Relaxed crystal structures

ZrMnP2S (I4/mmm), relaxed in r2SCAN+rVV10:
{"group": "I4/mmm", "cell": {"a": 3.529, "c": 26.017}, "sites": [["Zr", "4e", 0, 0, 0.0827], ["Mn", "4e", 0, 0, 0.2875], ["P", "4c", 0, 0.5, 0], ["P", "4e", 0, 0, 0.1954], ["S", "4e", 0, 0, 0.3841]]}

ZrMnP2S (Pbcm), relaxed in r2SCAN+rVV10:
{"group": "Pbcm", "cell": {"a": 10.227, "b": 6.568, "c": 5.125}, "sites": [["Zr", "4d", 0.3455, -0.0608, 0.25], ["Mn", "4c", 0.9344, 0.25, 0], ["P", "4d", 0.0895, 0.0723, 0.25], ["S", "4d", 0.2442, 0.5817, 0.25], ["P", "4c", 0.4531, 0.25, 0]]}

ZrMnP2S (Pbcm), no spin, relaxed in r2SCAN+rVV10:
{"group": "Pbcm", "cell": {"a": 10.881, "b": 5.138, "c": 5.346}, "sites": [["Zr", "4d", 0.3103, 0.0168, 0.25], ["Mn", "4c", 0.9324, 0.25, 0], ["P", "4d", 0.0747, 0.1013, 0.25], ["S", "4d", 0.2322, 0.5344, 0.25], ["P", "4c", 0.501, 0.25, 0]]}

ZrMnP2S (Cmmm), relaxed in r2SCAN+rVV10:
{"group": "Cmmm", "cell": {"a": 18.39, "b": 4.989, "c": 3.535}, "sites": [["Zr", "4g", 0.0876, 0, 0], ["Mn", "4e", 0.25, 0.25, 0], ["P", "4h", 0.1983, 0, 0.5], ["P", "4j", 0, 0.2724, 0.5], ["S", "4g", 0.3585, 0, 0]]}

ZrMnP2S (P21/m), relaxed in r2SCAN+rVV10:
{"group": "P2_1/m", "cell": {"a": 4.998, "b": 3.486, "c": 73.324, "beta": 90.01}, "sites": [["S", "2e", 0.75, 0.25, 0.0066], ["Zr", "2e", 0.2501, 0.25, 0.0195], ["P", "2e", 0.5245, 0.75, 0.0422], ["P", "2e", 0.9758, 0.75, 0.0422], ["Zr", "2e", 0.2502, 0.25, 0.0649], ["S", "2e", 0.7502, 0.25, 0.0778], ["S", "2e", 0.2503, 0.75, 0.091], ["Zr", "2e", 0.7503, 0.75, 0.1039], ["P", "2e", 0.0247, 0.25, 0.1266], ["P", "2e", 0.476, 0.25, 0.1266], ["Zr", "2e", 0.7504, 0.75, 0.1492], ["S", "2e", 0.2505, 0.75, 0.1621], ["S", "2e", 0.7505, 0.25, 0.1753], ["Zr", "2e", 0.2506, 0.25, 0.1883], ["P", "2e", 0.5251, 0.75, 0.2109], ["P", "2e", 0.9763, 0.75, 0.2109], ["Zr", "2e", 0.2508, 0.25, 0.2336], ["S", "2e", 0.7509, 0.25, 0.2465], ["S", "2e", 0.2511, 0.75, 0.2598], ["Zr", "2e", 0.7515, 0.75, 0.2726], ["P", "2e", 0.0248, 0.25, 0.2953], ["P", "2e", 0.4786, 0.25, 0.2952], ["Zr", "2e", 0.7502, 0.75, 0.3174], ["S", "2e", 0.2452, 0.75, 0.331], ["P", "2e", 0.7298, 0.25, 0.3454], ["Mn", "2e", 0.4899, 0.75, 0.3604], ["Mn", "2e", 0.9889, 0.75, 0.3565], ["P", "2e", 0.1997, 0.25, 0.3728], ["P", "2e", 0.7988, 0.75, 0.3859], ["Mn", "2e", 0.5031, 0.25, 0.3964], ["Mn", "2e", 0.0036, 0.25, 0.403], ["P", "2e", 0.3025, 0.75, 0.413], ["P", "2e", 0.6957, 0.25, 0.4264], ["Mn", "2e", 0.4964, 0.75, 0.4433], ["Mn", "2e", 0.9965, 0.75, 0.4363], ["P", "2e", 0.1949, 0.25, 0.4532], ["P", "2e", 0.8054, 0.75, 0.4666], ["Mn", "2e", 0.5035, 0.25, 0.4765], ["Mn", "2e", 0.0037, 0.25, 0.4834], ["P", "2e", 0.3053, 0.75, 0.4933]]}

ZrMnP2S (I4/mmm), relaxed in r2SCAN+rVV10:
{"group": "I4/mmm", "cell": {"a": 3.545, "c": 27.328}, "sites": [["Zr", "4e", 0, 0, 0.0799], ["Mn", "4e", 0, 0, 0.2967], ["P", "4c", 0, 0.5, 0], ["S", "4e", 0, 0, 0.2035], ["P", "4e", 0, 0, 0.3875]]}

ZrMnP2S (Pmmn), relaxed in r2SCAN+rVV10:
{"group": "Pmmn", "origin": 2, "cell": {"a": 3.715, "b": 5.128, "c": 9.183}, "sites": [["Zr", "2a", 0.25, 0.25, 0.1507], ["Mn", "2b", 0.25, 0.75, 0.4284], ["P", "4e", 0.25, 0.5318, 0.6713], ["S", "2b", 0.25, 0.75, 0.0496]]}

ZrMnP2S (C2/m), relaxed in r2SCAN+rVV10:
{"group": "C2/m", "cell": {"a": 145.606, "b": 3.487, "c": 5.016, "beta": 91.68}, "sites": [["P", "4i", 0.5, 0, 0.2256], ["Zr", "4i", 0.0114, 0, 0.5097], ["S", "4i", 0.0179, 0, 0.0152], ["S", "4i", 0.5246, 0, 0.5209], ["Zr", "4i", 0.531, 0, 0.0264], ["P", "4i", 0.0424, 0, 0.3105], ["P", "4i", 0.0424, 0, 0.7617], ["Zr", "4i", 0.5539, 0, 0.0458], ["S", "4i", 0.5603, 0, 0.5513], ["S", "4i", 0.067, 0, 0.057], ["Zr", "4i", 0.0735, 0, 0.5625], ["P", "4i", 0.5849, 0, 0.2978], ["P", "4i", 0.5849, 0, 0.8465], ["Zr", "4i", 0.0963, 0, 0.5819], ["S", "4i", 0.1028, 0, 0.0874], ["S", "4i", 0.6094, 0, 0.593], ["Zr", "4i", 0.6159, 0, 0.0985], ["P", "4i", 0.1273, 0, 0.3823], ["P", "4i", 0.1273, 0, 0.8337], ["Zr", "4i", 0.6385, 0, 0.1178], ["S", "4i", 0.6453, 0, 0.622], ["S", "4i", 0.1518, 0, 0.1298], ["Zr", "4i", 0.1585, 0, 0.6339], ["P", "4i", 0.6705, 0, 0.3603], ["P", "4i", 0.6675, 0, 0.941], ["Mn", "4i", 0.1778, 0, 0.9411], ["Mn", "4i", 0.181, 0, 0.4524], ["P", "4i", 0.6861, 0, 0.7464], ["P", "4i", 0.1926, 0, 0.15], ["Mn", "4i", 0.7014, 0, 0.9546], ["Mn", "4i", 0.6978, 0, 0.4499], ["P", "4i", 0.2062, 0, 0.6577], ["P", "4i", 0.713, 0, 0.275], ["Mn", "4i", 0.218, 0, 0.9766], ["Mn", "4i", 0.2215, 0, 0.4795], ["P", "4i", 0.7264, 0, 0.7851], ["P", "4i", 0.2332, 0, 0.1801], ["Mn", "4i", 0.7417, 0, 0.989], ["Mn", "4i", 0.7381, 0, 0.4863], ["P", "4i", 0.2467, 0, 0.6912]]}

ZrMnP2S (P21/m), relaxed in r2SCAN+rVV10:
{"group": "P2_1/m", "cell": {"a": 6.41, "b": 3.502, "c": 9.735, "beta": 123.57}, "sites": [["P", "2e", 0.1447, 0.25, 0.0448], ["P", "2e", 0.5469, 0.75, 0.1719], ["Zr", "2e", 0.8551, 0.25, 0.1668], ["S", "2e", 0.1876, 0.75, 0.3787], ["Mn", "2e", 0.4871, 0.25, 0.3361]]}

ZrMnP2S (P21/m), relaxed in r2SCAN+rVV10:
{"group": "P2_1/m", "cell": {"a": 8.601, "b": 3.55, "c": 10.674, "beta": 98.99}, "sites": [["Zr", "2e", 0.117, 0.25, 0.3459], ["Zr", "2e", 0.3591, 0.25, 0.6622], ["Mn", "2e", 0.5857, 0.25, 0.9227], ["Mn", "2e", 0.8937, 0.25, 0.0661], ["P", "2e", 0.1891, 0.25, 0.0938], ["P", "2e", 0.4332, 0.25, 0.4167], ["P", "2e", 0.6092, 0.25, 0.144], ["P", "2e", 0.6757, 0.25, 0.7257], ["S", "2e", 0.0842, 0.25, 0.7659], ["S", "2e", 0.8466, 0.25, 0.462]]}
